Relaxed structures: Cs2IrBr5

In Cs2IrBr5, every Cs atom was replaced by Na, K, Rb or Tl. Each began in the structure of Cs2IrBr5, and the atoms and the lattice relaxed within its symmetry.

Cs2IrBr5 (P4/mmm), spin-polarized, unstable to distortion according to a learned potential, relaxed in LDA (SIESTA):
{"group": "P4/mmm", "cell": {"a": 7.152, "c": 5.106}, "sites": [["Br", "1b", 0, 0, 0.5], ["Br", "4j", 0.2448, 0.2448, 0], ["Cs", "2e", 0, 0.5, 0.5], ["Ir", "1a", 0, 0, 0]]}

Na2IrBr5 (P4/mmm), unstable to distortion according to a learned potential, relaxed in PBEsol (VASP):
{"group": "P4/mmm", "cell": {"a": 6.992, "c": 4.974}, "sites": [["Br", "1b", 0, 0, 0.5], ["Br", "4j", 0.2494, 0.2494, 0], ["Ir", "1a", 0, 0, 0], ["Na", "2e", 0, 0.5, 0.5]]}

Na2IrBr5 (P4/mmm), unstable to distortion according to a learned potential, relaxed in LDA (SIESTA):
{"group": "P4/mmm", "cell": {"a": 6.827, "c": 4.958}, "sites": [["Br", "1b", 0, 0, 0.5], ["Br", "4j", 0.2543, 0.2543, 0], ["Ir", "1a", 0, 0, 0], ["Na", "2e", 0, 0.5, 0.5]]}

K2IrBr5 (P4/mmm), unstable to distortion according to a learned potential, relaxed in PBEsol (VASP):
{"group": "P4/mmm", "cell": {"a": 7.162, "c": 5.023}, "sites": [["Br", "1b", 0, 0, 0.5], ["Br", "4j", 0.2445, 0.2445, 0], ["Ir", "1a", 0, 0, 0], ["K", "2e", 0, 0.5, 0.5]]}

K2IrBr5 (P4/mmm), unstable to distortion according to a learned potential, relaxed in LDA (SIESTA):
{"group": "P4/mmm", "cell": {"a": 6.918, "c": 4.989}, "sites": [["Br", "1b", 0, 0, 0.5], ["Br", "4j", 0.252, 0.252, 0], ["Ir", "1a", 0, 0, 0], ["K", "2e", 0, 0.5, 0.5]]}

Rb2IrBr5 (P4/mmm), unstable to distortion according to a learned potential, relaxed in PBEsol (VASP):
{"group": "P4/mmm", "cell": {"a": 7.282, "c": 5.06}, "sites": [["Br", "1b", 0, 0, 0.5], ["Br", "4j", 0.2408, 0.2408, 0], ["Ir", "1a", 0, 0, 0], ["Rb", "2e", 0, 0.5, 0.5]]}

Rb2IrBr5 (P4/mmm), unstable to distortion according to a learned potential, relaxed in LDA (SIESTA):
{"group": "P4/mmm", "cell": {"a": 6.995, "c": 5.034}, "sites": [["Br", "1b", 0, 0, 0.5], ["Br", "4j", 0.2497, 0.2497, 0], ["Ir", "1a", 0, 0, 0], ["Rb", "2e", 0, 0.5, 0.5]]}

Tl2IrBr5 (P4/mmm), unstable to distortion according to a learned potential, relaxed in PBEsol (VASP):
{"group": "P4/mmm", "cell": {"a": 7.096, "c": 4.983}, "sites": [["Br", "1b", 0, 0, 0.5], ["Br", "4j", 0.2459, 0.2459, 0], ["Ir", "1a", 0, 0, 0], ["Tl", "2e", 0, 0.5, 0.5]]}

Tl2IrBr5 (P4/mmm), unstable to distortion according to a learned potential, relaxed in LDA (SIESTA):
{"group": "P4/mmm", "cell": {"a": 6.905, "c": 4.973}, "sites": [["Br", "1b", 0, 0, 0.5], ["Br", "4j", 0.2517, 0.2517, 0], ["Ir", "1a", 0, 0, 0], ["Tl", "2e", 0, 0.5, 0.5]]}

Rb2IrBr5 (P4/mmm), held on the lattice of Cs2IrBr5, relaxed in r2SCAN (VASP):
{"group": "P4/mmm", "cell": {"a": 7.649, "c": 5.184}, "sites": [["Br", "1b", 0, 0, 0.5], ["Br", "4j", 0.2317, 0.2317, 0], ["Ir", "1a", 0, 0, 0], ["Rb", "2e", 0, 0.5, 0.5]]}

Rb2IrBr5 (P4/mmm), held on the lattice of Cs2IrBr5, relaxed in PBEsol (VASP):
{"group": "P4/mmm", "cell": {"a": 7.508, "c": 5.11}, "sites": [["Br", "1b", 0, 0, 0.5], ["Br", "4j", 0.2339, 0.2339, 0], ["Ir", "1a", 0, 0, 0], ["Rb", "2e", 0, 0.5, 0.5]]}

Rb2IrBr5 (P4/mmm), held on the lattice of Cs2IrBr5, relaxed in LDA (SIESTA):
{"group": "P4/mmm", "cell": {"a": 7.152, "c": 5.106}, "sites": [["Br", "1b", 0, 0, 0.5], ["Br", "4j", 0.2448, 0.2448, 0], ["Ir", "1a", 0, 0, 0], ["Rb", "2e", 0, 0.5, 0.5]]}
